Relaxed point defects in BMgLiN2 (I-4m2)

Each is one defect in a periodic cell, named by the atoms that it adds and removes. Nearby atoms may have rearranged, and its site needn't be the most stable one. Unless it was free, the lattice is the bulk crystal's, which may come from another functional.

One N vacancy (B16Li16Mg16N31, net moment 1 μB), relaxed in r2SCAN:
79
Lattice="7.5384 7.5384 0 -7.5384 7.5384 0 0 -7.5384 8.8625" pbc="T T T"
B 0 0 0.24
N -3.769 3.769 1.305
N 3.769 3.769 1.305
N 0 3.883 1.296
N -3.752 7.538 1.312
N 0 7.538 1.31
N 3.752 7.538 1.312
N 0 11.194 1.296
Mg 0 1.937 1.972
Mg 0 13.14 1.972
Li -1.871 3.795 2.187
Li 1.871 3.795 2.187
Mg -3.774 5.649 2.19
Mg 3.774 5.649 2.19
Mg 0 5.694 2.243
Li -5.599 7.538 2.162
Li -1.899 7.538 2.208
Li 1.899 7.538 2.208
Li 5.599 7.538 2.162
Mg -3.774 9.428 2.19
Mg 0 9.383 2.243
Mg 3.774 9.428 2.19
Li -1.871 11.282 2.187
Li 1.871 11.282 2.187
N -1.828 1.848 2.998
N 1.828 1.848 2.998
N -5.711 5.69 2.998
N 5.711 5.69 2.998
N -1.902 5.665 3.119
N 1.902 5.665 3.119
N -1.902 9.412 3.119
N 1.902 9.412 3.119
B -1.844 1.864 4.339
B 1.844 1.864 4.339
B -5.694 5.674 4.339
B 5.694 5.674 4.339
B -1.875 5.681 4.457
B 1.875 5.681 4.457
B -1.875 9.396 4.457
B 1.875 9.396 4.457
N -1.886 -1.881 5.676
N 1.886 -1.881 5.676
N -1.886 1.881 5.676
N 1.886 1.881 5.676
N -5.691 1.857 5.795
N 5.691 1.857 5.795
N -1.847 5.681 5.795
N 1.847 5.681 5.795
Li 0 -1.872 6.579
Mg -1.879 0 6.587
Mg 1.879 0 6.587
Li -3.776 1.874 6.604
Li 0 1.872 6.579
Li 3.776 1.874 6.604
Mg -5.659 3.781 6.603
Mg -1.88 3.757 6.603
Mg 1.88 3.757 6.603
Mg 5.659 3.781 6.603
Li -3.762 5.664 6.604
Li 3.762 5.664 6.604
Mg -5.682 0 6.735
Mg 5.682 0 6.735
Li 0 -5.639 6.771
Li 0 5.639 6.771
N 0 -3.708 7.487
N -3.741 0 7.502
N 0 0 7.493
N 3.741 0 7.502
N 0 3.708 7.487
N -3.769 3.769 7.489
N 3.769 3.769 7.489
N 0 7.538 7.748
B 0 -3.675 8.823
B -3.738 0 8.838
B 0 0 8.833
B 3.738 0 8.838
B 0 3.675 8.823
B -3.769 3.769 8.828
B 3.769 3.769 8.828
